Relaxed surfaces of Ta11Ru6Hg2 (Cmmm)

Miller indices refer to the conventional cell with roughly a = 3.2 Å, b = 64.2 Å, c = 3.2 Å. A slab's termination, or an adsorbate's site, needn't be the most stable one. Unless it was free, the lattice is the bulk crystal's, which may come from another functional.

A (010) slab (2 Hg, 6 Ru and 11 Ta atoms), relaxed in r2SCAN:
19
Lattice="3.184 0 0 0 3.1878 0 0 0 44.4638" pbc="T T F"
Hg 0 1.594 7.471
Ru 1.592 0 9.383
Ta 0 1.594 10.689
Ru 1.592 0 12.335
Ta 0 1.594 13.923
Ta 1.592 0 15.64
Ta 0 1.594 17.339
Ru 1.592 0 18.936
Ta 0 1.594 20.53
Ta 1.592 0 22.232
Ta 0 1.594 23.933
Ru 1.592 0 25.528
Ta 0 1.594 27.125
Ta 1.592 0 28.823
Ta 0 1.594 30.54
Ru 1.592 0 32.128
Ta 0 1.594 33.775
Ru 1.592 0 35.081
Hg 0 1.594 36.993

A (010) slab with O added as an adsorbate (8 Hg, 1 O, 24 Ru and 44 Ta atoms), relaxed in r2SCAN with the first 64 atoms held:
77
Lattice="0 6.3755 0 -6.368 -3.1878 0 0 0 44.4638" pbc="T T F"
Hg -3.184 -1.594 6.221
Hg -3.184 1.594 6.221
Hg 0 1.594 6.221
Hg 0 4.782 6.221
Ru -4.776 0 8.133
Ru -1.592 0 8.133
Ru -4.776 3.188 8.133
Ru -1.592 3.188 8.133
Ta -3.184 -1.594 9.439
Ta -3.184 1.594 9.439
Ta 0 1.594 9.439
Ta 0 4.782 9.439
Ru -4.776 0 11.085
Ru -1.592 0 11.085
Ru -4.776 3.188 11.085
Ru -1.592 3.188 11.085
Ta -3.184 -1.594 12.673
Ta -3.184 1.594 12.673
Ta 0 1.594 12.673
Ta 0 4.782 12.673
Ta -4.776 0 14.39
Ta -1.592 0 14.39
Ta -4.776 3.188 14.39
Ta -1.592 3.188 14.39
Ta -3.184 -1.594 16.089
Ta -3.184 1.594 16.089
Ta 0 1.594 16.089
Ta 0 4.782 16.089
Ru -4.776 0 17.686
Ru -1.592 0 17.686
Ru -4.776 3.188 17.686
Ru -1.592 3.188 17.686
Ta -3.184 -1.594 19.28
Ta -3.184 1.594 19.28
Ta 0 1.594 19.28
Ta 0 4.782 19.28
Ta -4.776 0 20.982
Ta -1.592 0 20.982
Ta -4.776 3.188 20.982
Ta -1.592 3.188 20.982
Ta -3.184 -1.594 22.683
Ta -3.184 1.594 22.683
Ta 0 1.594 22.683
Ta 0 4.782 22.683
Ru -4.776 0 24.278
Ru -1.592 0 24.278
Ru -4.776 3.188 24.278
Ru -1.592 3.188 24.278
Ta -3.184 -1.594 25.875
Ta -3.184 1.594 25.875
Ta 0 1.594 25.875
Ta 0 4.782 25.875
Ta -4.776 0 27.573
Ta -1.592 0 27.573
Ta -4.776 3.188 27.573
Ta -1.592 3.188 27.573
Ta -3.184 -1.594 29.29
Ta -3.184 1.594 29.29
Ta 0 1.594 29.29
Ta 0 4.782 29.29
Ru -4.776 0 30.878
Ru -1.592 0 30.878
Ru -4.776 3.188 30.878
Ru -1.592 3.188 30.878
Ta -3.174 -1.578 32.53
Ta -3.175 1.585 32.517
Ta -0.009 1.585 32.517
Ta -0.01 4.797 32.53
Ru -4.781 -0.019 33.826
Ru -4.771 3.169 33.826
Ru -1.592 3.211 33.814
Ru -1.592 0.055 33.871
Hg -3.168 4.614 35.796
Hg -0.016 4.614 35.796
Hg -6.12 -1.528 35.852
Hg -3.432 1.659 35.852
O -1.592 0.252 35.982

A (010) slab with O added as an adsorbate (8 Hg, 1 O, 24 Ru and 44 Ta atoms), relaxed in r2SCAN with the first 64 atoms held:
77
Lattice="0 6.3755 0 -6.368 -3.1878 0 0 0 44.4638" pbc="T T F"
Hg -3.184 -1.594 6.221
Hg -3.184 1.594 6.221
Hg 0 1.594 6.221
Hg 0 4.782 6.221
Ru -4.776 0 8.133
Ru -1.592 0 8.133
Ru -4.776 3.188 8.133
Ru -1.592 3.188 8.133
Ta -3.184 -1.594 9.439
Ta -3.184 1.594 9.439
Ta 0 1.594 9.439
Ta 0 4.782 9.439
Ru -4.776 0 11.085
Ru -1.592 0 11.085
Ru -4.776 3.188 11.085
Ru -1.592 3.188 11.085
Ta -3.184 -1.594 12.673
Ta -3.184 1.594 12.673
Ta 0 1.594 12.673
Ta 0 4.782 12.673
Ta -4.776 0 14.39
Ta -1.592 0 14.39
Ta -4.776 3.188 14.39
Ta -1.592 3.188 14.39
Ta -3.184 -1.594 16.089
Ta -3.184 1.594 16.089
Ta 0 1.594 16.089
Ta 0 4.782 16.089
Ru -4.776 0 17.686
Ru -1.592 0 17.686
Ru -4.776 3.188 17.686
Ru -1.592 3.188 17.686
Ta -3.184 -1.594 19.28
Ta -3.184 1.594 19.28
Ta 0 1.594 19.28
Ta 0 4.782 19.28
Ta -4.776 0 20.982
Ta -1.592 0 20.982
Ta -4.776 3.188 20.982
Ta -1.592 3.188 20.982
Ta -3.184 -1.594 22.683
Ta -3.184 1.594 22.683
Ta 0 1.594 22.683
Ta 0 4.782 22.683
Ru -4.776 0 24.278
Ru -1.592 0 24.278
Ru -4.776 3.188 24.278
Ru -1.592 3.188 24.278
Ta -3.184 -1.594 25.875
Ta -3.184 1.594 25.875
Ta 0 1.594 25.875
Ta 0 4.782 25.875
Ta -4.776 0 27.573
Ta -1.592 0 27.573
Ta -4.776 3.188 27.573
Ta -1.592 3.188 27.573
Ta -3.184 -1.594 29.29
Ta -3.184 1.594 29.29
Ta 0 1.594 29.29
Ta 0 4.782 29.29
Ru -4.776 0 30.878
Ru -1.592 0 30.878
Ru -4.776 3.188 30.878
Ru -1.592 3.188 30.878
Ta -3.174 -1.582 32.524
Ta -3.174 1.582 32.524
Ta -0.01 1.582 32.524
Ta -0.01 4.794 32.524
Ru -4.782 0 33.82
Ru -4.77 3.188 33.82
Ru -1.592 3.188 33.821
Ru -1.592 0 33.869
Hg -6.26 -1.48 35.8
Hg -6.26 1.48 35.8
Hg -3.292 1.708 35.8
Hg -3.292 4.668 35.8
O -1.592 0 36.001

A (010) slab (8 Hg, 24 Ru and 44 Ta atoms), relaxed in HSE06+D4 with the first 64 atoms held:
76
Lattice="0 6.3755 0 -6.368 -3.1878 0 0 0 44.4638" pbc="T T F"
Hg -3.184 -1.594 6.221
Hg -3.184 1.594 6.221
Hg 0 1.594 6.221
Hg 0 4.782 6.221
Ru -4.776 0 8.133
Ru -1.592 0 8.133
Ru -4.776 3.188 8.133
Ru -1.592 3.188 8.133
Ta -3.184 -1.594 9.439
Ta -3.184 1.594 9.439
Ta 0 1.594 9.439
Ta 0 4.782 9.439
Ru -4.776 0 11.085
Ru -1.592 0 11.085
Ru -4.776 3.188 11.085
Ru -1.592 3.188 11.085
Ta -3.184 -1.594 12.673
Ta -3.184 1.594 12.673
Ta 0 1.594 12.673
Ta 0 4.782 12.673
Ta -4.776 0 14.39
Ta -1.592 0 14.39
Ta -4.776 3.188 14.39
Ta -1.592 3.188 14.39
Ta -3.184 -1.594 16.089
Ta -3.184 1.594 16.089
Ta 0 1.594 16.089
Ta 0 4.782 16.089
Ru -4.776 0 17.686
Ru -1.592 0 17.686
Ru -4.776 3.188 17.686
Ru -1.592 3.188 17.686
Ta -3.184 -1.594 19.28
Ta -3.184 1.594 19.28
Ta 0 1.594 19.28
Ta 0 4.782 19.28
Ta -4.776 0 20.982
Ta -1.592 0 20.982
Ta -4.776 3.188 20.982
Ta -1.592 3.188 20.982
Ta -3.184 -1.594 22.683
Ta -3.184 1.594 22.683
Ta 0 1.594 22.683
Ta 0 4.782 22.683
Ru -4.776 0 24.278
Ru -1.592 0 24.278
Ru -4.776 3.188 24.278
Ru -1.592 3.188 24.278
Ta -3.184 -1.594 25.875
Ta -3.184 1.594 25.875
Ta 0 1.594 25.875
Ta 0 4.782 25.875
Ta -4.776 0 27.573
Ta -1.592 0 27.573
Ta -4.776 3.188 27.573
Ta -1.592 3.188 27.573
Ta -3.184 -1.594 29.29
Ta -3.184 1.594 29.29
Ta 0 1.594 29.29
Ta 0 4.782 29.29
Ru -4.776 0 30.878
Ru -1.592 0 30.878
Ru -4.776 3.188 30.878
Ru -1.592 3.188 30.878
Ta -3.184 -1.594 32.518
Ta -3.184 1.594 32.518
Ta 0 1.594 32.518
Ta 0 4.782 32.518
Ru -4.776 0 33.802
Ru -1.592 0 33.802
Ru -4.776 3.188 33.802
Ru -1.592 3.188 33.802
Hg -3.184 -1.594 35.662
Hg -3.184 1.594 35.662
Hg 0 1.594 35.662
Hg 0 4.782 35.662

A (010) slab with O added as an adsorbate (8 Hg, 1 O, 24 Ru and 44 Ta atoms), relaxed in HSE06+D4 with the first 64 atoms held:
77
Lattice="0 6.3755 0 -6.368 -3.1878 0 0 0 44.4638" pbc="T T F"
Hg -3.184 -1.594 6.221
Hg -3.184 1.594 6.221
Hg 0 1.594 6.221
Hg 0 4.782 6.221
Ru -4.776 0 8.133
Ru -1.592 0 8.133
Ru -4.776 3.188 8.133
Ru -1.592 3.188 8.133
Ta -3.184 -1.594 9.439
Ta -3.184 1.594 9.439
Ta 0 1.594 9.439
Ta 0 4.782 9.439
Ru -4.776 0 11.085
Ru -1.592 0 11.085
Ru -4.776 3.188 11.085
Ru -1.592 3.188 11.085
Ta -3.184 -1.594 12.673
Ta -3.184 1.594 12.673
Ta 0 1.594 12.673
Ta 0 4.782 12.673
Ta -4.776 0 14.39
Ta -1.592 0 14.39
Ta -4.776 3.188 14.39
Ta -1.592 3.188 14.39
Ta -3.184 -1.594 16.089
Ta -3.184 1.594 16.089
Ta 0 1.594 16.089
Ta 0 4.782 16.089
Ru -4.776 0 17.686
Ru -1.592 0 17.686
Ru -4.776 3.188 17.686
Ru -1.592 3.188 17.686
Ta -3.184 -1.594 19.28
Ta -3.184 1.594 19.28
Ta 0 1.594 19.28
Ta 0 4.782 19.28
Ta -4.776 0 20.982
Ta -1.592 0 20.982
Ta -4.776 3.188 20.982
Ta -1.592 3.188 20.982
Ta -3.184 -1.594 22.683
Ta -3.184 1.594 22.683
Ta 0 1.594 22.683
Ta 0 4.782 22.683
Ru -4.776 0 24.278
Ru -1.592 0 24.278
Ru -4.776 3.188 24.278
Ru -1.592 3.188 24.278
Ta -3.184 -1.594 25.875
Ta -3.184 1.594 25.875
Ta 0 1.594 25.875
Ta 0 4.782 25.875
Ta -4.776 0 27.573
Ta -1.592 0 27.573
Ta -4.776 3.188 27.573
Ta -1.592 3.188 27.573
Ta -3.184 -1.594 29.29
Ta -3.184 1.594 29.29
Ta 0 1.594 29.29
Ta 0 4.782 29.29
Ru -4.776 0 30.878
Ru -1.592 0 30.878
Ru -4.776 3.188 30.878
Ru -1.592 3.188 30.878
Ta -3.177 -1.583 32.506
Ta -3.177 1.591 32.505
Ta -0.007 1.591 32.505
Ta -0.007 4.793 32.506
Ru -4.748 -0.012 33.791
Ru -4.804 3.176 33.791
Ru -1.592 3.207 33.772
Ru -1.592 0.04 33.868
Hg -6.207 -1.503 35.71
Hg -6.333 1.462 35.671
Hg -3.345 1.685 35.71
Hg -3.219 4.65 35.671
O -1.592 0.202 36.012
